Relaxed point defects in GeHfO4 (I41/a)

Each is one defect in a periodic cell, named by the atoms that it adds and removes. Nearby atoms may have rearranged, and its site needn't be the most stable one. Unless it was free, the lattice is the bulk crystal's, which may come from another functional.

One O vacancy (Ge18Hf18O71), relaxed in HSE06:
107
Lattice="0 0 10.508 7.2785 7.2785 -15.762 -7.2785 7.2785 15.762" pbc="T T T"
O 5.711 8.42 -11.382
O 6.142 8.1 -8.753
Ge 4.853 7.269 -7.871
O 5.654 5.938 -7.042
O 4.004 8.572 -7.032
O 3.248 5.97 -6.116
O 3.266 10.822 -6.119
Hf 4.876 9.676 -5.274
Hf 4.892 4.906 -5.249
Ge 2.438 12.105 -5.23
O 5.987 6.476 -4.398
O 3.714 8.116 -4.399
O 3.72 5.692 -3.488
O 3.712 10.548 -3.493
Ge 2.413 4.859 -2.645
Hf 4.867 7.268 -2.65
Ge 2.427 9.698 -2.63
O 3.257 3.566 -1.767
O 1.588 6.153 -1.769
O 3.264 8.4 -1.771
O 1.586 10.99 -1.759
O 0.835 3.56 -0.873
O 4.027 6.16 -0.859
O 0.826 8.403 -0.859
O 0.829 13.261 -0.832
Hf 2.453 2.483 -0.05
Hf 2.428 7.275 -0.003
Ge 4.846 9.704 -0.012
Hf 2.394 12.141 -0.021
O 3.561 4.018 0.841
O 3.545 8.872 0.848
O 1.305 5.662 0.863
O 1.289 10.547 0.868
O 1.299 3.178 1.718
O 3.548 6.437 1.767
O 1.299 8.107 1.765
O 1.324 12.979 1.797
Ge -0.007 2.42 2.641
Hf 2.425 4.841 2.625
Ge 0.003 7.278 2.635
Hf 2.422 9.707 2.625
Ge 0.005 12.136 2.626
O 0.843 1.075 3.413
O -0.825 3.734 3.483
O 0.831 5.967 3.486
O -0.839 8.579 3.486
O 0.833 10.833 3.491
O -0.831 13.421 3.5
O 1.575 3.699 4.373
O -1.599 5.976 4.403
O 1.579 8.574 4.392
O -1.595 10.832 4.389
Ge 2.42 7.277 5.249
Ge -2.407 12.145 5.249
Hf -0.004 4.846 5.258
Hf -0.005 9.71 5.26
Hf 0.004 14.548 5.253
O 1.124 1.589 6.097
O -1.14 3.26 6.118
O 1.119 6.442 6.114
O -1.147 8.119 6.117
O 1.123 11.292 6.127
O -1.11 12.964 6.115
O 1.12 4.009 7.013
O -1.139 5.693 7.016
O 1.117 8.867 7.023
O -1.142 10.54 7.019
Hf -0.02 2.395 7.893
Ge -2.419 4.832 7.871
Hf -0.007 7.284 7.881
Ge -2.453 9.697 7.856
Hf 0.001 12.148 7.915
O -1.585 3.555 8.74
O -1.618 8.397 8.725
O -3.287 10.983 8.727
O -3.237 6.134 8.756
O -0.847 1.3 9.625
O -0.842 11.001 9.649
O -0.827 6.162 9.653
O -4.017 8.392 9.665
Ge -0.006 4.85 10.506
Hf -2.414 7.279 10.525
Ge -4.838 9.714 10.517
Ge 0 9.709 10.505
O -1.304 4.019 11.362
O -3.547 5.688 11.375
O -1.3 8.874 11.368
O -3.545 10.555 11.37
O -1.316 1.614 12.279
O -1.297 6.445 12.28
O -3.552 8.12 12.281
O -1.293 11.304 12.275
Hf -2.432 4.845 13.131
Ge -4.852 7.281 13.143
Hf -2.417 9.713 13.124
O -4.01 5.986 13.996
O -5.663 8.598 14.006
O -3.261 3.731 14.892
O -3.259 8.592 14.902
Ge -2.437 7.279 15.758
Ge -7.094 7.429 15.948
O -3.779 6.488 16.612
O -3.733 4.028 17.525
O -3.795 8.858 17.516
Hf -4.795 7.224 18.453
O -5.668 6.138 20.18
O -6.154 6.453 22.796
